Relaxed surfaces of La3Pt2Si3 (Cmcm)

Miller indices refer to the conventional cell with roughly a = 4.3 Å, b = 11.2 Å, c = 15.6 Å. A slab's termination, or an adsorbate's site, needn't be the most stable one. Unless it was free, the lattice is the bulk crystal's, which may come from another functional.

A (001) slab (6 La, 4 Pt and 6 Si atoms), relaxed in r2SCAN with the first 11 atoms held:
16
Lattice="4.285 0 0 2.1425 5.585 0 0 0 29.1877" pbc="T T F"
La 2.143 4.669 6.502
Si 4.285 2.442 6.78
Pt 4.285 4.076 8.625
La 2.143 1.58 9.022
Si 2.143 4.694 9.686
Si 4.285 0.891 11.259
La 4.285 3.964 11.93
Pt 2.143 1.574 12.313
La 4.285 0.77 14.375
Si 2.143 3.081 14.375
Pt 2.143 1.574 16.437
La 4.285 3.91 16.776
Si 4.285 0.753 17.466
Si 2.143 4.956 19.497
La 2.143 1.695 19.648
Pt 4.285 4.005 19.618

A (001) slab (6 La, 4 Pt and 6 Si atoms), relaxed in r2SCAN with the first 11 atoms held:
16
Lattice="4.285 0 0 2.1425 5.585 0 0 0 29.1877" pbc="T T F"
La 2.143 1.731 7.026
Pt 4.285 4.046 7.033
Si 2.143 4.991 7.172
Si 4.285 0.785 9.211
La 4.285 3.964 9.868
Pt 2.143 1.574 10.25
La 4.285 0.77 12.313
Si 2.143 3.081 12.313
Pt 2.143 1.574 14.375
La 4.285 3.964 14.757
Si 4.285 0.891 15.429
Si 2.143 4.743 17.054
La 2.143 1.61 17.676
Pt 4.285 4.102 18.083
Si 4.285 2.463 19.922
La 2.143 4.693 20.213

A (001) slab with CO added as an adsorbate (1 C, 12 La, 1 O, 8 Pt and 12 Si atoms), relaxed in r2SCAN with the first 22 atoms held:
34
Lattice="2.1425 5.585 0 -6.4275 5.585 0 0 0 29.1877" pbc="T T F"
Pt -4.285 4.046 7.033
Pt 0 4.046 7.033
La -4.285 7.316 7.026
La 0 7.316 7.026
Si -2.143 4.991 7.172
Si -4.285 10.576 7.172
Si 0 0.785 9.211
Si -2.143 6.37 9.211
La -4.285 3.964 9.868
La 0 3.964 9.868
Pt -4.285 7.159 10.25
Pt 0 7.159 10.25
La 0 0.77 12.313
Si -2.143 3.081 12.313
La -2.143 6.355 12.313
Si -4.285 8.666 12.313
Pt -4.285 7.159 14.375
Pt 0 7.159 14.375
La -4.285 3.964 14.757
La 0 3.964 14.757
Si 0 0.891 15.429
Si -2.143 6.476 15.429
Si -2.123 4.782 17.126
Si -4.304 10.421 17.166
La -4.294 7.273 17.495
La 0.014 7.254 17.715
Pt -4.291 4.081 18.092
Pt -0.003 4.159 18.2
Si -2.447 8.001 19.904
Si 0.344 2.523 19.958
La -2.386 4.801 20.253
C -4.287 7.415 20.307
La -4.091 10.571 20.316
O -4.237 6.22 21.032

A (001) slab (12 La, 8 Pt and 12 Si atoms), relaxed in r2SCAN with the first 22 atoms held:
32
Lattice="2.1425 5.585 0 -6.4275 5.585 0 0 0 29.1877" pbc="T T F"
Pt -4.285 4.046 7.033
Pt 0 4.046 7.033
La -4.285 7.316 7.026
La 0 7.316 7.026
Si -2.143 4.991 7.172
Si -4.285 10.576 7.172
Si 0 0.785 9.211
Si -2.143 6.37 9.211
La -4.285 3.964 9.868
La 0 3.964 9.868
Pt -4.285 7.159 10.25
Pt 0 7.159 10.25
La 0 0.77 12.313
Si -2.143 3.081 12.313
La -2.143 6.355 12.313
Si -4.285 8.666 12.313
Pt -4.285 7.159 14.375
Pt 0 7.159 14.375
La -4.285 3.964 14.757
La 0 3.964 14.757
Si 0 0.891 15.429
Si -2.143 6.476 15.429
Si -2.143 4.737 17.052
Si -4.285 10.321 17.051
La -4.284 7.189 17.677
La 0.003 7.19 17.677
Pt -4.284 4.099 18.084
Pt 0 4.098 18.083
Si 0.001 2.462 19.927
Si -2.141 8.048 19.923
La -2.14 4.693 20.214
La -4.284 10.28 20.213
